Relaxed structures from a DFT study of these cases:
- an In vacancy with added H near the interface of amorphous Al2O3 on amorphous In3GaZn2O8
- an In vacancy near the interface of amorphous Al2O3 on amorphous In3GaZn2O8

They can include metastable forms and reference structures, such as a clean host or a free molecule. Learned potentials proposed many of the starting structures, and made any amorphous part.

A periodic cell (Al52Ga10In29O158Zn20, charge +1, net moment 2 μB), relaxed in r2SCAN:
269
Lattice="11 0 0 0 11 0 0 0 26.1985" pbc="T T T"
O 0.354 10.131 0.202
In 8.298 3.513 0.31
O 7.521 9.461 0.253
In 2.534 3.772 0.619
O 5.572 7.117 0.623
Zn 6.896 0.216 0.844
Zn 3.556 0.4 0.781
O 9.245 5.192 0.998
Ga 5.729 5.23 1.067
In 3.495 7.474 1.11
In 9.396 9.174 1.087
O 5.949 3.189 1.17
O 1.347 7.785 1.183
O 3.847 5.226 1.438
In 0.098 6.084 1.409
Zn 0.037 2.493 1.583
O 9.168 2.277 1.71
O 3.277 9.725 1.738
O 3.283 2.086 1.938
Zn 1.338 9.765 1.953
O 1.032 4.019 2.286
O 9.428 7.53 2.399
O 5.834 0.156 2.473
O 0.856 0.848 2.558
O 8.823 10.589 2.55
Zn 8.45 5.762 2.675
In 5.305 2.168 2.837
O 6.523 5.629 2.789
O 3.95 7.311 3.179
Zn 4.079 5.226 3.426
Ga 10.304 0.166 3.473
Ga 2.314 1.595 3.486
Zn 8.837 2.803 3.504
O 0.569 6.562 3.617
O 0.212 9.5 3.618
In 4.276 9.526 3.569
O 7.144 2.037 3.983
O 9.421 4.562 4.027
Ga 10.192 7.78 4.089
In 7.247 10.756 4.147
O 6.141 8.981 4.227
O 3.56 0.452 4.297
O 4.698 3.59 4.266
In 0.634 4.487 4.323
Zn 2.314 7.179 4.293
In 6.375 6.936 4.544
O 10.057 1.59 4.576
O 2.629 5.339 4.845
O 1.764 2.629 4.919
O 8.523 7.171 4.987
O 2.888 8.813 5.205
Zn 1.122 9.579 5.371
O 8.879 10.232 5.497
In 6.313 2.969 5.667
O 6.83 5.093 5.815
O 10.833 8.147 5.89
O 6.357 0.533 6.018
Zn 4.323 0.54 6.07
In 8.957 5.088 6.05
In 3.174 3.92 6.179
O 5.009 7.001 6.164
O 0.098 4.912 6.331
In 9.189 1.091 6.406
Zn 1.153 1.674 6.555
O 4.538 2.403 6.658
In 8.866 8.466 6.748
O 8.133 3.008 6.769
O 1.128 10.74 6.876
Zn 0.386 6.643 7.076
In 3.82 8.342 7.099
Zn 5.783 5.708 7.343
O 10.56 2.081 7.568
O 9.34 6.511 7.663
O 4.288 10.344 7.677
O 2.151 2.881 7.765
O 7.133 8.781 7.798
O 1.762 7.852 7.912
In 6.441 10.788 8.008
O 4.222 4.757 8.086
O 8.435 0.486 8.34
Ga 0.975 9.572 8.259
In 4.083 2.652 8.721
In 8.055 2.561 8.823
O 10.221 9.271 8.857
O 6.075 1.827 8.969
In 0.439 3.126 9.095
Zn 8.604 5.685 9.236
O 6.55 5.941 9.168
O 4.301 7.952 9.242
O 9.38 3.952 9.683
In 6.575 8.046 9.667
Zn 2.334 7.59 9.88
O 1.887 9.773 9.875
In 4.036 10.13 9.973
In 9.409 0.054 10.137
O 3.417 1.196 10.085
In 4.648 5.497 10.102
O 6.152 10.064 10.12
O 10.917 1.436 10.374
O 1.869 3.852 10.402
O 8.564 7.288 10.433
Ga 10.208 8.144 10.369
O 0.561 6.977 10.599
Zn 1.606 0.571 10.706
O 4.706 3.482 10.713
O 8.052 1.631 10.87
Zn 6.038 1.861 10.957
O 3.133 6.369 11.166
Ga 3.09 2.867 11.524
O 9.999 9.604 11.556
O 6.039 6.8 11.716
In 9.305 2.912 11.874
In 1.369 5.407 11.853
Zn 8.208 6.381 12.126
O 3.813 9.779 12.08
O 2.129 1.519 12.33
O 10.873 4.034 12.421
O 8.022 4.57 12.515
O 5.317 1.499 12.688
O 3.047 4.293 12.821
O 5.708 6.972 13.015
Zn 5.161 10.635 13.029
O 10.047 1.425 13.321
O 8.563 7.845 13.328
Ga 9.96 9.114 13.342
Ga 0.888 1.398 13.643
In 2.542 9.162 13.566
O 0.591 8.301 13.715
Zn 4.154 5.493 13.876
O 0.925 5.644 14.03
O 3.432 7.327 14.08
Ga 5.799 2.387 14.199
O 5.715 4.218 14.186
Al 10.989 4.195 14.167
Al 7.596 4.342 14.227
O 7.654 2.532 14.425
O 1.388 10.825 14.421
O 6.217 10.216 14.549
In 7.008 8.262 14.595
O 0.95 2.856 14.764
O 9.436 4.546 14.939
O 9.449 10.011 14.86
Al 0.731 7.058 14.983
In 9.089 1.154 15.201
O 7.339 5.823 15.343
O 3.049 9.305 15.678
O 5.193 1.568 15.791
O 10.151 7.26 15.821
Al 3.603 7.575 15.929
O 4.037 5.72 15.986
Al 9.008 5.924 16.009
O 5.575 7.623 15.981
Al 6.06 0.01 16.15
Al 1.787 10.455 16.152
O 1.877 6.83 16.269
Al 9.723 8.974 16.305
O 2.929 3.445 16.427
Al 5.764 5.778 16.401
Al 1.231 2.611 16.558
O 8.028 8.498 16.592
O 7.708 0.416 16.687
O 10.348 2.035 16.685
Al 2.403 5.129 16.69
O 1.994 1.044 16.831
Al 4.492 2.821 16.93
O 0.286 9.663 16.905
O 0.565 4.282 17.072
O 5.76 4.095 17.182
O 5.463 9.838 17.341
Al 9.777 3.521 17.477
O 8.867 5.086 17.536
Al 6.511 8.259 17.491
O 8.032 2.819 17.872
O 3.839 7.74 17.881
O 6.61 6.358 17.965
Al 7.25 4.384 18.14
O 2.581 10.21 18.227
Al 7.866 1.146 18.31
O 4.207 1.914 18.398
Al 4.087 9.394 18.359
O 2.515 5.279 18.455
Al 0.825 9.582 18.648
Al 2.513 1.058 18.678
O 1.392 2.518 18.755
Al 2.683 6.938 18.947
Al 1.085 4.343 19.082
O 6.455 0.538 19.191
O 1.296 7.965 19.164
O 6.796 8.528 19.236
O 9.301 0.814 19.318
O 10.17 3.449 19.26
O 10.125 9.059 19.253
Al 10.861 1.797 19.537
O 0.003 5.712 19.496
O 0.766 0.166 19.554
Al 7.186 6.792 19.685
Al 5.04 1.496 19.941
O 7.478 4.708 19.888
Al 10.642 7.415 19.923
Al 9.403 5.018 20.03
O 8.891 6.792 20.049
O 4.52 9.353 20.15
Al 6.363 9.966 20.319
Al 9.456 10.31 20.264
O 3.327 0.855 20.392
O 3.414 6.772 20.539
O 5.857 2.822 20.925
O 1.834 4.269 20.872
O 5.904 6.38 20.86
O 7.957 10.179 21.097
O 0.42 1.877 21.269
Al 6.079 4.631 21.308
Al 4.798 7.753 21.297
O 5.534 0.347 21.415
Al 0.931 0.165 21.456
Al 3.763 10.462 21.502
Al 2.922 5.473 21.613
O 0.127 7.415 21.639
O 2.054 9.807 21.559
O 9.749 4.66 21.736
O 10.392 10.378 21.74
O 6.155 8.755 21.967
Al 1.367 3.068 22.079
O 4.338 4.558 22.194
Al 6.405 1.696 22.261
Al 1.684 8.138 22.4
Al 0.128 5.752 22.565
O 3.615 8.271 22.586
O 8.099 2.148 22.687
Al 7.551 9.496 22.673
O 7.133 4.776 22.816
O 1.907 6.3 22.784
Al 8.693 3.875 22.914
O 2.76 2.378 22.978
O 0.678 4.05 23.308
O 3.94 10.883 23.33
O 0.974 0.405 23.449
Al 10.455 9.982 23.446
Al 4.106 3.392 23.516
O 8.986 8.857 23.491
O 7.013 10.978 23.642
O 5.55 2.363 23.684
Al 2.612 0.854 23.89
O 0.741 8.791 23.877
O 10.107 5.944 23.991
O 5.002 6.402 24.07
Al 8.333 1.226 24.237
Al 6.544 5.712 24.233
Al 4.116 7.857 24.211
Al 5.359 10.742 24.39
Al 9.288 7.368 24.484
O 9.778 0.283 24.573
O 9.272 3.483 24.556
O 7.569 7.059 24.839
O 5.359 9.038 24.828
Al 10.971 4.069 24.907
O 3.983 3.394 25.296
Al 0.463 0.702 25.358
O 2.803 8.035 25.358
O 2.291 0.744 25.577
Al 5.653 2.583 25.609
O 6.56 4.556 25.575
Al 1.012 8.443 25.647
O 7.418 1.753 25.662
O 5.147 0.744 25.845
O 0.346 2.445 25.817
Al 6.543 8.161 25.824
O 10.246 7.836 25.879
O 1.031 5.027 25.979

A periodic cell (Al52Ga10In29O158Zn20, charge -1, net moment 2 μB), relaxed in r2SCAN:
269
Lattice="11 0 0 0 11 0 0 0 26.1985" pbc="T T T"
O 0.364 10.113 0.19
In 8.31 3.484 0.3
O 7.515 9.43 0.252
In 2.535 3.759 0.604
O 5.577 7.097 0.618
Zn 6.871 0.182 0.84
Zn 3.542 0.382 0.768
O 9.245 5.178 0.994
Ga 5.737 5.207 1.06
In 3.495 7.449 1.093
In 9.376 9.128 1.127
O 5.939 3.154 1.154
O 1.339 7.755 1.174
O 3.851 5.208 1.415
In 0.104 6.047 1.436
Zn 0.038 2.493 1.567
O 9.171 2.268 1.721
O 3.271 9.706 1.724
O 3.281 2.071 1.907
Zn 1.332 9.735 1.949
O 1.024 4.032 2.273
O 5.834 0.117 2.472
O 0.854 0.851 2.541
O 9.41 7.501 2.453
O 8.831 10.551 2.584
Zn 8.454 5.713 2.691
In 5.312 2.134 2.833
O 6.523 5.613 2.773
O 3.948 7.29 3.153
Zn 4.123 5.212 3.411
Ga 10.329 0.154 3.473
Ga 2.328 1.585 3.464
Zn 8.854 2.767 3.54
O 0.559 6.556 3.637
O 0.227 9.488 3.621
In 4.295 9.508 3.554
O 7.149 1.996 3.963
O 9.436 4.539 4.036
O 4.71 3.565 4.229
Ga 10.161 7.761 4.16
O 6.155 8.946 4.211
In 7.267 10.726 4.199
O 3.573 0.442 4.271
In 0.646 4.477 4.337
Zn 2.315 7.169 4.273
O 10.009 1.516 4.613
In 6.42 6.908 4.587
O 2.66 5.341 4.823
O 1.773 2.629 4.873
O 8.522 7.169 5.075
O 2.959 8.764 5.196
Zn 1.172 9.513 5.367
O 8.809 10.175 5.643
In 6.343 2.912 5.671
O 6.843 5.028 5.716
O 10.832 8.156 5.912
O 6.355 0.532 6.024
Zn 4.313 0.552 6.071
In 8.957 5.059 6.087
In 3.2 3.958 6.186
O 0.11 4.899 6.335
O 5.196 7.014 6.314
In 9.158 1.065 6.503
Zn 1.25 1.611 6.5
O 4.536 2.425 6.634
O 8.187 2.999 6.771
O 1.31 10.69 6.837
In 8.843 8.462 6.949
Zn 0.395 6.643 7.085
In 3.89 8.34 7.123
Zn 5.883 5.551 7.37
O 10.687 1.884 7.533
O 4.306 10.362 7.633
O 2.147 2.921 7.696
O 9.388 6.493 7.679
O 1.797 7.852 7.874
O 4.214 4.796 8.122
In 6.435 10.816 8.062
O 7.178 8.803 8.199
Ga 0.976 9.57 8.231
O 8.376 0.613 8.432
In 4.031 2.675 8.728
O 10.213 9.268 8.789
O 5.976 1.817 8.918
In 7.825 2.847 8.895
O 6.902 4.858 8.918
In 0.399 3.076 9.008
Zn 8.643 5.71 9.294
O 4.264 8.127 9.276
O 9.54 3.956 9.707
Zn 2.437 7.57 9.808
O 1.792 9.794 9.88
In 3.917 10.227 9.938
O 3.232 1.219 10.005
In 9.295 0.157 10.233
In 4.948 5.324 10.162
In 6.549 8.333 10.228
O 6.01 10.4 10.204
Ga 10.24 8.167 10.333
O 1.811 3.735 10.355
O 10.834 1.501 10.453
O 0.663 7.046 10.532
O 8.642 7.283 10.451
Zn 1.491 0.578 10.716
O 4.674 3.341 10.753
Zn 6.013 1.681 10.933
O 8.018 1.786 10.896
O 3.215 6.26 10.966
O 6.173 6.559 11.188
Ga 3.039 2.845 11.555
In 1.421 5.367 11.622
O 9.998 9.591 11.568
In 9.44 3.044 11.826
Zn 7.916 6.35 12.085
O 3.811 9.806 12.052
O 2.083 1.484 12.346
O 6.63 8.925 12.439
O 10.917 4.339 12.588
O 8.06 4.511 12.551
O 5.308 1.354 12.693
O 2.93 4.328 12.761
Zn 5.466 10.438 12.811
O 10.006 1.474 13.286
Ga 9.998 8.934 13.328
O 8.651 7.618 13.443
In 2.593 9.1 13.531
Ga 0.835 1.316 13.642
O 0.63 8.079 13.733
Zn 4.064 5.418 13.863
O 5.663 4.167 14.101
O 3.509 7.301 14.053
Ga 5.747 2.315 14.169
Al 7.569 4.275 14.227
Al 0.076 4.189 14.329
O 1.298 10.702 14.367
O 7.586 2.495 14.511
In 7.064 8.467 14.534
O 6.201 10.355 14.636
O 0.875 2.713 14.814
O 9.432 9.926 14.801
O 1.224 5.384 14.85
O 9.462 4.493 15.004
In 9.049 1.123 15.175
Al 0.785 7.041 15.183
O 7.31 5.704 15.372
O 3.106 9.344 15.632
O 5.143 1.622 15.83
O 4.015 5.727 15.945
O 10.156 7.219 15.915
Al 3.67 7.609 15.891
O 5.624 7.637 15.908
Al 8.979 5.882 16.017
Al 1.774 10.415 16.091
Al 6.017 0.084 16.203
Al 9.707 8.95 16.3
O 2.849 3.437 16.415
Al 5.745 5.785 16.368
Al 2.297 5.16 16.484
O 1.959 7.063 16.472
Al 1.183 2.553 16.602
O 8.021 8.51 16.599
O 7.7 0.405 16.715
O 10.275 1.943 16.74
O 1.973 0.985 16.819
Al 4.421 2.864 16.932
O 0.28 9.641 16.881
O 0.445 4.184 17.147
O 5.692 4.122 17.206
O 5.455 9.863 17.362
Al 9.718 3.476 17.479
Al 6.484 8.265 17.459
O 8.836 5.071 17.576
O 7.967 2.814 17.889
O 6.594 6.369 17.947
O 3.963 7.736 17.884
Al 7.202 4.391 18.126
Al 7.857 1.14 18.317
O 2.454 5.256 18.32
O 2.577 10.174 18.252
O 4.167 1.917 18.398
Al 4.096 9.389 18.365
Al 0.817 9.554 18.623
Al 2.497 1.022 18.659
O 1.361 2.463 18.738
Al 2.662 6.918 18.778
Al 1.062 4.322 18.994
O 6.437 0.54 19.206
O 1.286 7.941 19.154
O 6.782 8.533 19.224
O 10.112 9.033 19.235
O 9.271 0.789 19.344
O 10.106 3.402 19.285
Al 10.831 1.771 19.528
O 10.989 5.677 19.506
O 0.737 0.127 19.551
Al 7.169 6.796 19.655
Al 5.015 1.496 19.925
O 7.434 4.703 19.884
Al 10.633 7.387 19.896
Al 9.375 4.991 19.995
O 8.874 6.773 20.026
O 4.511 9.357 20.159
Al 6.353 9.961 20.31
Al 9.446 10.275 20.256
O 3.308 0.844 20.392
O 3.396 6.751 20.428
O 1.845 4.222 20.804
O 5.891 6.386 20.846
O 5.831 2.821 20.912
O 7.946 10.146 21.099
Al 4.76 7.741 21.234
O 0.413 1.847 21.263
Al 6.064 4.637 21.276
Al 0.919 0.136 21.433
O 5.519 0.346 21.424
Al 2.906 5.46 21.509
Al 3.754 10.461 21.492
O 0.088 7.415 21.624
O 2.051 9.788 21.565
O 9.704 4.662 21.728
O 10.383 10.349 21.736
Al 1.369 3.055 22.034
O 6.12 8.736 21.966
Al 6.378 1.708 22.238
O 4.317 4.562 22.159
Al 1.664 8.106 22.369
Al 0.102 5.736 22.52
O 3.594 8.2 22.562
O 8.076 2.114 22.691
O 1.885 6.263 22.7
Al 7.532 9.451 22.663
O 7.106 4.75 22.803
Al 8.666 3.846 22.896
O 2.754 2.368 22.961
O 0.661 4.029 23.265
O 3.918 10.854 23.327
Al 10.45 9.954 23.438
O 0.963 0.377 23.454
Al 4.093 3.402 23.492
O 8.976 8.829 23.483
O 5.535 2.36 23.67
O 7 10.921 23.654
Al 2.599 0.848 23.878
O 0.728 8.752 23.869
O 10.152 5.947 23.995
O 4.984 6.349 24.106
Al 8.296 1.156 24.224
Al 6.536 5.68 24.228
Al 4.101 7.81 24.19
Al 5.341 10.701 24.377
O 9.255 3.521 24.541
Al 9.29 7.35 24.482
O 9.763 0.253 24.563
O 7.565 7.031 24.821
O 5.341 8.998 24.817
Al 10.961 4.09 24.87
Al 0.451 0.69 25.345
O 3.978 3.386 25.275
O 2.791 8.004 25.343
O 2.283 0.762 25.567
O 7.415 1.727 25.65
Al 5.646 2.566 25.595
O 6.569 4.529 25.572
Al 0.997 8.421 25.643
O 5.138 0.717 25.825
O 0.309 2.437 25.793
Al 6.537 8.133 25.81
O 10.223 7.83 25.89
O 1.033 5.012 25.963

A periodic cell (Al52Ga10In29O158Zn20, net moment 1 μB), relaxed in r2SCAN:
269
Lattice="11 0 0 0 11 0 0 0 26.1985" pbc="T T T"
O 7.543 9.499 0.225
O 0.33 10.073 0.198
In 8.225 3.555 0.404
O 5.533 7.166 0.605
In 2.546 3.773 0.659
Zn 3.596 0.376 0.789
Zn 7.02 0.274 0.879
O 9.201 5.223 1.013
Ga 5.714 5.279 1.068
In 3.462 7.488 1.125
In 9.398 9.13 1.068
O 5.953 3.216 1.163
O 1.31 7.746 1.16
O 3.836 5.249 1.43
In 0.081 6.039 1.427
Zn 0.034 2.448 1.643
O 9.162 2.285 1.718
O 3.254 9.709 1.745
O 3.262 2.075 1.922
Zn 1.319 9.739 1.971
O 1.007 4.02 2.279
O 5.845 0.176 2.425
O 9.417 7.527 2.393
O 8.806 10.592 2.502
O 0.843 0.811 2.568
Zn 8.431 5.779 2.723
In 5.294 2.169 2.829
O 6.5 5.658 2.776
O 3.905 7.306 3.186
Zn 4.077 5.243 3.442
Ga 10.266 0.125 3.495
Ga 2.305 1.577 3.491
Zn 8.83 2.792 3.535
O 0.537 6.546 3.618
O 0.185 9.471 3.613
In 4.234 9.505 3.598
O 7.126 2.042 3.974
O 9.402 4.559 4.039
Ga 10.161 7.766 4.103
In 7.213 10.761 4.145
O 4.69 3.596 4.237
O 6.118 8.979 4.201
O 3.584 0.463 4.274
In 0.611 4.478 4.345
Zn 2.276 7.169 4.324
O 10.046 1.573 4.571
In 6.352 6.937 4.576
O 2.6 5.327 4.832
O 1.744 2.624 4.904
O 8.493 7.161 4.982
O 2.844 8.818 5.205
Zn 1.073 9.561 5.393
O 8.868 10.218 5.458
In 6.291 2.978 5.667
O 6.795 5.103 5.838
O 10.787 8.131 5.896
O 6.358 0.542 6.02
Zn 4.32 0.568 6.067
In 8.926 5.066 6.082
In 3.142 3.947 6.208
O 4.958 6.994 6.158
In 9.162 1.075 6.408
O 0.073 4.909 6.353
Zn 1.121 1.67 6.548
O 4.516 2.429 6.652
O 8.12 3.009 6.748
In 8.818 8.466 6.773
O 1.03 10.741 6.875
Zn 0.332 6.641 7.116
In 3.79 8.354 7.111
Zn 5.74 5.724 7.375
O 10.528 2.098 7.55
O 4.261 10.374 7.642
O 2.121 2.87 7.75
O 9.284 6.504 7.683
O 7.09 8.788 7.837
O 1.701 7.869 7.905
In 6.41 10.798 8.033
O 4.152 4.772 8.079
O 8.409 0.497 8.34
Ga 0.893 9.576 8.266
In 4.05 2.662 8.733
In 8.032 2.58 8.816
O 10.141 9.254 8.869
O 6.051 1.841 8.951
In 0.409 3.172 9.059
O 6.457 5.921 9.228
O 4.298 8.019 9.195
Zn 8.518 5.698 9.267
O 9.362 3.974 9.685
In 6.465 8.055 9.722
Zn 2.176 7.627 9.871
O 1.813 9.788 9.876
In 3.981 10.128 9.921
O 3.387 1.173 10.042
In 4.516 5.522 10.106
In 9.361 0.053 10.153
O 6.104 10.108 10.185
O 10.85 1.483 10.374
O 1.868 3.82 10.381
Ga 10.102 8.103 10.377
O 8.437 7.299 10.467
Zn 1.561 0.636 10.626
O 0.42 6.919 10.627
O 4.679 3.484 10.719
O 8.034 1.652 10.88
Zn 6.021 1.885 10.938
O 3.032 6.474 11.099
Ga 3.069 2.89 11.59
O 9.967 9.582 11.572
In 9.361 2.92 11.816
In 1.418 5.371 11.844
O 5.958 6.93 11.886
Zn 7.972 6.384 12.139
O 3.807 9.803 12.056
O 2.136 1.445 12.304
O 10.912 4.014 12.465
O 8.075 4.553 12.565
O 5.394 1.45 12.698
O 2.953 4.197 12.886
Zn 5.283 10.563 12.916
O 5.486 7.724 13.028
O 10.078 1.39 13.316
Ga 9.965 9.072 13.331
O 8.602 7.773 13.396
In 2.483 9.32 13.459
Ga 0.915 1.422 13.624
O 4.253 7.213 13.581
O 0.655 8.318 13.736
Zn 4.226 5.184 13.805
O 0.953 5.666 14.088
Ga 5.891 2.308 14.202
O 5.806 4.145 14.244
Al 0.044 4.198 14.192
Al 7.679 4.298 14.26
O 7.725 2.498 14.497
O 1.43 10.863 14.469
O 6.259 10.232 14.556
In 7.096 8.319 14.652
O 0.948 2.83 14.799
O 9.48 9.969 14.871
O 9.493 4.511 15.031
Al 0.733 7.081 15.009
In 9.177 1.128 15.204
O 7.382 5.817 15.349
O 3.099 9.191 15.511
O 5.248 1.557 15.819
O 4.075 5.769 15.894
O 10.194 7.263 15.882
Al 9.04 5.931 16.034
O 5.628 7.639 16.021
Al 3.718 7.589 16.072
Al 6.119 0.011 16.16
O 1.986 6.882 16.194
Al 1.893 10.431 16.16
Al 9.773 8.984 16.339
O 2.986 3.465 16.41
Al 5.811 5.775 16.366
Al 1.287 2.606 16.565
Al 2.432 5.141 16.639
O 8.082 8.5 16.645
O 7.773 0.394 16.697
O 10.405 2.008 16.74
O 2.084 1.045 16.818
Al 4.537 2.821 16.924
O 0.362 9.653 16.884
O 0.621 4.307 17.036
O 5.775 4.121 17.181
O 5.494 9.834 17.345
Al 9.805 3.533 17.423
Al 6.562 8.254 17.524
O 8.899 5.107 17.573
O 8.055 2.835 17.85
O 3.881 7.751 17.924
O 6.635 6.364 17.97
Al 7.267 4.397 18.142
O 2.644 10.184 18.135
Al 7.907 1.16 18.301
O 4.257 1.941 18.409
O 2.549 5.309 18.414
Al 4.153 9.409 18.409
Al 0.87 9.595 18.627
Al 2.566 1.073 18.661
O 1.45 2.542 18.712
Al 1.112 4.363 19.043
Al 2.709 6.939 18.983
O 6.493 0.548 19.178
O 10.226 3.465 19.201
O 1.336 7.986 19.158
O 10.157 9.081 19.215
O 9.345 0.823 19.304
O 6.81 8.529 19.263
O 0.039 5.747 19.429
O 0.844 0.186 19.497
Al 10.905 1.808 19.478
Al 7.204 6.781 19.703
O 7.497 4.729 19.885
Al 10.663 7.432 19.895
Al 5.092 1.52 19.957
Al 9.439 5.029 19.951
O 8.92 6.806 20.018
O 4.542 9.356 20.172
Al 9.47 10.318 20.244
Al 6.386 9.983 20.333
O 3.361 0.854 20.366
O 3.426 6.775 20.573
O 1.833 4.295 20.871
O 5.919 6.386 20.877
O 5.901 2.829 20.956
O 7.981 10.203 21.09
O 0.457 1.884 21.216
Al 6.111 4.629 21.336
Al 4.825 7.753 21.349
Al 0.967 0.178 21.429
O 5.563 0.367 21.395
O 2.08 9.814 21.527
Al 3.792 10.484 21.501
O 9.824 4.642 21.631
Al 2.92 5.48 21.647
O 0.141 7.433 21.609
O 10.429 10.384 21.698
O 6.173 8.787 21.983
Al 1.345 3.088 22.069
O 4.342 4.564 22.204
Al 6.489 1.684 22.318
Al 1.686 8.156 22.394
Al 0.086 5.764 22.528
O 3.605 8.287 22.597
O 8.15 2.296 22.692
Al 7.546 9.587 22.691
O 7.16 4.858 22.833
O 1.864 6.295 22.8
O 2.738 2.407 22.989
Al 8.795 4.099 22.975
O 0.613 4.035 23.322
O 3.964 10.921 23.303
O 0.996 0.411 23.403
Al 10.455 10.023 23.418
Al 4.111 3.396 23.521
O 8.979 8.918 23.48
O 7.001 0.095 23.576
O 5.561 2.395 23.69
O 9.789 5.898 23.763
Al 2.621 0.857 23.879
O 0.731 8.807 23.854
O 4.978 6.448 24.027
Al 6.519 5.771 24.237
Al 4.112 7.909 24.23
Al 8.525 1.526 24.278
Al 9.217 7.39 24.426
Al 5.388 10.812 24.381
O 9.819 0.341 24.554
O 9.315 3.369 24.6
O 7.516 7.131 24.837
O 5.349 9.102 24.824
Al 0.049 3.847 24.965
O 3.97 3.4 25.298
Al 0.503 0.614 25.382
O 2.782 8.039 25.354
O 2.318 0.623 25.554
Al 5.649 2.59 25.61
O 6.549 4.617 25.576
Al 0.988 8.409 25.629
O 7.437 1.8 25.667
O 5.151 0.785 25.839
O 10.237 7.772 25.799
Al 6.518 8.227 25.839
O 0.42 2.335 25.87
O 0.985 4.963 25.959
